Relaxed surfaces of Mg2Sn2Sb3N (C2)

Miller indices refer to the conventional cell with roughly a = 12.9 Å, b = 6.3 Å, c = 6.2 Å, beta = 116.0°. A slab's termination, or an adsorbate's site, needn't be the most stable one. Unless it was free, the lattice is the bulk crystal's, which may come from another functional.

A (31-1) slab (8 Mg, 4 N, 12 Sb and 8 Sn atoms), relaxed in r2SCAN with the first 16 atoms held:
32
Lattice="7.3906 0 0 -0.0204 8.7062 0 0 0 26.0264" pbc="T T F"
Sn 3.476 1.467 10.6
Sn 7.129 3.998 11.037
Mg 2.719 5.718 11.179
Mg 7.266 7.434 11.236
Sb 4.509 7.806 11.693
Sb 0.872 1.482 11.772
N 0.772 5.683 11.888
Sb 4.501 3.688 11.986
Sn 0.803 5.663 14.04
Sn 4.456 8.194 14.477
Mg 0.066 1.208 14.619
Mg 4.613 2.924 14.676
Sb 1.856 3.296 15.133
Sb 5.589 5.678 15.213
N 5.51 1.173 15.328
Sb 1.828 7.884 15.426
Sn 2.687 0.251 7.259
Sn 6.232 6.602 7.383
Mg 2.739 3.66 8.152
Sb 7.338 4.104 8.192
Mg 5.616 1.918 8.259
Sb 3.595 6.354 8.378
N 3.608 1.828 8.542
Sb 0.212 0.035 8.794
Sn 5.361 0.826 17.462
Sb 6.273 6.82 17.779
Mg 1.794 6.674 18.014
Sn 1.568 3.248 18.063
N 2.576 4.925 18.471
Sb 2.802 0.725 18.618
Mg 4.51 4.747 18.58
Sb 6.422 2.737 19.185

A (100) slab (6 Mg, 3 N, 9 Sb and 6 Sn atoms), relaxed in r2SCAN:
24
Lattice="6.0488 0 0 0 6.2618 0 0 0 31.6865" pbc="T T F"
Sb 4.288 4.026 7.531
Sn 2.04 2.335 8.475
Mg 4.25 0.108 8.946
Sb 0.04 4.119 9.803
N 3.134 1.321 10.093
Mg 1.799 0.112 11.077
Sn 4.298 2.498 11.384
Sb 2.764 4.357 12.829
Sb 0.123 1.251 13.05
Sn 4.613 5.694 14.497
Mg 1.024 3.255 14.76
Sb 2.783 1.135 15.843
N 5.807 4.494 15.843
Mg 4.541 3.255 16.926
Sn 0.953 5.694 17.19
Sb 5.442 1.251 18.636
Sb 2.801 4.357 18.857
Sn 1.267 2.498 20.303
Mg 3.766 0.112 20.61
N 2.432 1.321 21.593
Sb 5.526 4.119 21.884
Mg 1.316 0.108 22.741
Sn 3.525 2.335 23.211
Sb 1.277 4.026 24.155

A (31-1) slab (16 Mg, 8 N, 24 Sb and 16 Sn atoms), relaxed in r2SCAN with the first 22 atoms held:
64
Lattice="8.7062 0 0 0.0347 14.7812 0 0 0 28.0802" pbc="T T F"
Sn 5.36 4.511 12.654
Sn 5.377 11.901 12.654
Sn 7.883 0.851 13.091
Sn 7.9 8.242 13.091
Mg 0.906 5.258 13.232
Mg 0.924 12.648 13.232
Mg 2.612 0.706 13.29
Mg 2.629 8.097 13.29
Sb 2.991 3.462 13.747
Sb 3.008 10.853 13.747
Sb 5.381 7.115 13.826
Sb 5.399 14.505 13.826
N 0.876 7.204 13.942
N 0.894 14.595 13.942
Sb 7.579 3.48 14.04
Sb 7.596 10.871 14.04
Sn 0.856 7.174 16.094
Sn 0.873 14.565 16.094
Sn 3.379 3.514 16.531
Sn 3.396 10.905 16.531
Mg 5.092 0.53 16.672
Mg 5.109 7.921 16.672
Sb 8.68 3.781 8.075
Sn 1.733 1.676 9.34
Sn 4.109 5.269 9.311
Sn 4.275 12.89 9.37
Sn 1.86 9.194 9.503
Mg 6.205 2.595 9.951
Mg 7.397 5.405 9.986
Sb 8.021 8.142 10.238
Sb 8.023 0.512 10.324
Mg 5.767 9.783 10.278
Mg 7.651 12.524 10.317
Sb 1.542 4.317 10.477
Sb 1.689 11.842 10.458
N 5.689 4.458 10.625
N 5.757 11.777 10.612
Sb 4.111 0.614 10.937
Sb 3.948 7.747 10.864
Mg 6.761 3.367 16.754
Mg 6.792 10.874 16.83
Sb 7.135 6.147 17.052
N 5.007 2.463 17.311
Sb 7.208 13.632 17.252
Sb 0.932 2.326 17.427
Sb 0.898 9.761 17.407
N 5.052 9.869 17.365
Sb 3.215 13.491 17.624
Sb 3.209 6.061 17.738
Sn 4.964 2.367 19.494
Sn 4.738 10.01 19.501
Sb 2.097 1.584 19.934
Sb 2.038 9.096 19.938
Sn 7.028 6.387 19.962
Mg 1.658 6.249 20.172
Sb 4.718 12.781 20.188
Sn 7.49 14.132 20.228
Mg 0.058 3.434 20.339
Sb 4.459 5.123 20.309
Mg 1.928 13.44 20.262
N 8.654 5.345 20.532
Mg 8.603 10.841 20.639
N 0.165 12.747 20.68
Sb 6.622 8.894 21.227

A (110) slab (6 Mg, 3 N, 9 Sb and 6 Sn atoms), relaxed in r2SCAN with the first 8 atoms held:
24
Lattice="6.0488 0 0 -2.7827 6.6298 0 0 0 29.5472" pbc="T T F"
Mg 4.264 3.952 12.68
Sb -0.048 6.17 12.797
Mg 1.784 2.004 13.723
N 3.024 3.564 14.294
Sn 1.828 5.305 14.704
Sb 0.048 0.873 15.635
Sn 4.221 2.94 15.971
Sb 0 4.943 16.868
Sb 0.449 3.167 6.76
Mg 4.319 1.958 7.888
Mg -0.493 5.463 8.268
N 3.027 0.692 8.824
Sn 1.616 2.349 9.185
Sb 3.347 4.512 9.985
Sn 1.47 6.607 10.49
Sb -0.034 1.981 11.423
Mg 0.981 0.261 18.191
Sb 2.819 2.435 18.349
Mg 1.648 4.791 19.366
N 2.958 6.341 19.697
Sn 4.764 1.517 20.253
Sn -1.719 5.459 21.109
Sb 0.599 3.163 21.63
Sb 2.551 1.105 22.117

A (001) slab (12 Mg, 6 N, 18 Sb and 12 Sn atoms), relaxed in r2SCAN with the first 22 atoms held:
48
Lattice="7.1901 0 0 -1.7368 11.2739 0 0 0 30.7038" pbc="T T F"
Mg 3.46 5.233 11.485
Mg -1.004 10.87 11.485
Sb 3.237 0.72 12.621
Sb 5.964 6.357 12.621
Mg -0.553 3.696 13.757
Mg 2.173 9.333 13.757
Sb 2.086 4.619 13.87
Sb 4.813 10.255 13.87
Sn 3.61 2.468 14.849
Sn -0.853 8.105 14.849
N 5.679 2.782 15.352
N 1.215 8.419 15.352
Sn 6.717 0.965 15.855
Sn 2.253 6.602 15.855
Sb 2.159 1.106 16.834
Sb 4.885 6.743 16.834
Mg 5.801 4.1 16.946
Mg 1.337 9.737 16.946
Sb 1.115 5.224 18.083
Sb 3.841 10.861 18.083
Mg 1.788 2.563 19.219
Mg 4.514 8.2 19.219
Sb 4.576 7.234 7.145
Sb 0.167 6.664 7.847
Sb 4.462 0.145 8.118
Mg 0.445 9.775 8.551
Mg 4.832 5.012 8.757
Sn 1.732 3.48 8.904
Sn 4.196 9.163 9.239
N 3.615 3.886 9.927
N -1.009 9.512 9.979
Sn 4.536 1.956 10.387
Sn -0.022 7.631 10.478
Sb 0.027 2.449 11.132
Sb 2.646 7.931 11.327
Sb 4.463 3.674 19.401
Sb -0.02 9.321 19.567
Sn 5.714 1.321 20.238
Sn 1.495 7.065 20.439
N 0.586 1.865 20.717
N 3.595 7.314 20.814
Mg -0.136 3.629 21.474
Sn 1.562 0.159 21.631
Sn 4.168 5.397 21.754
Mg 4.966 8.246 22.072
Sb 4.5 0.915 22.742
Sb -0.116 6.112 22.66
Sb 4.999 10.593 23.6
